Relaxed crystal structures

AgCu6VMo5O24 (P1), relaxed in r2SCAN+U:
{"group": "P1", "cell": {"a": 6.736, "b": 8.472, "c": 9.84, "alpha": 102.26, "beta": 103.65, "gamma": 101.22}, "sites": [["Ag", "1a", 0.0161, 0.0011, 0.014], ["Cu", "1a", 0.0597, 0.7171, 0.5343], ["Cu", "1a", 0.2585, 0.7822, 0.2858], ["Cu", "1a", 0.376, 0.4587, 0.1094], ["Cu", "1a", 0.6257, 0.5517, 0.9055], ["Cu", "1a", 0.7648, 0.2483, 0.754], ["Cu", "1a", 0.962, 0.3136, 0.5096], ["V", "1a", 0.116, 0.6002, 0.8525], ["Mo", "1a", 0.2417, 0.1757, 0.7791], ["Mo", "1a", 0.4124, 0.2409, 0.3968], ["Mo", "1a", 0.604, 0.7895, 0.6358], ["Mo", "1a", 0.7783, 0.852, 0.2584], ["Mo", "1a", 0.8994, 0.4192, 0.1747], ["O", "1a", 0.0179, 0.2528, 0.692], ["O", "1a", 0.0945, 0.5942, 0.6757], ["O", "1a", 0.1476, 0.5444, 0.1681], ["O", "1a", 0.1557, 0.7914, 0.9477], ["O", "1a", 0.1907, 0.9676, 0.6921], ["O", "1a", 0.2441, 0.1934, 0.9604], ["O", "1a", 0.2428, 0.3026, 0.4971], ["O", "1a", 0.3192, 0.0221, 0.3144], ["O", "1a", 0.337, 0.5228, 0.9287], ["O", "1a", 0.3447, 0.7345, 0.5109], ["O", "1a", 0.4147, 0.3503, 0.2631], ["O", "1a", 0.4988, 0.2741, 0.7758], ["O", "1a", 0.5197, 0.7546, 0.259], ["O", "1a", 0.6019, 0.6803, 0.7681], ["O", "1a", 0.6699, 0.2917, 0.5206], ["O", "1a", 0.6728, 0.4908, 0.0952], ["O", "1a", 0.6923, 0.0078, 0.7186], ["O", "1a", 0.7775, 0.7315, 0.537], ["O", "1a", 0.7756, 0.8336, 0.0782], ["O", "1a", 0.8371, 0.0606, 0.3472], ["O", "1a", 0.8657, 0.2184, 0.0757], ["O", "1a", 0.8736, 0.4822, 0.8673], ["O", "1a", 0.9128, 0.4191, 0.3551], ["O", "1a", 0.9953, 0.7611, 0.3385]]}

Na5GdMo4O16 (I41/a), relaxed in r2SCAN+U:
{"group": "I4_1/a", "origin": 2, "cell": {"a": 11.439, "c": 11.356}, "sites": [["Na", "4a", 0, 0.25, 0.125], ["Na", "16f", 0.1213, 0.0457, 0.8431], ["Gd", "4b", 0, 0.25, 0.625], ["Mo", "16f", 0.0943, 0.0684, 0.3612], ["O", "16f", 0.0296, 0.3982, 0.2746], ["O", "16f", 0.0611, 0.3639, 0.7912], ["O", "16f", 0.0835, 0.4312, 0.5616], ["O", "16f", 0.1809, 0.4655, 0.9821]]}
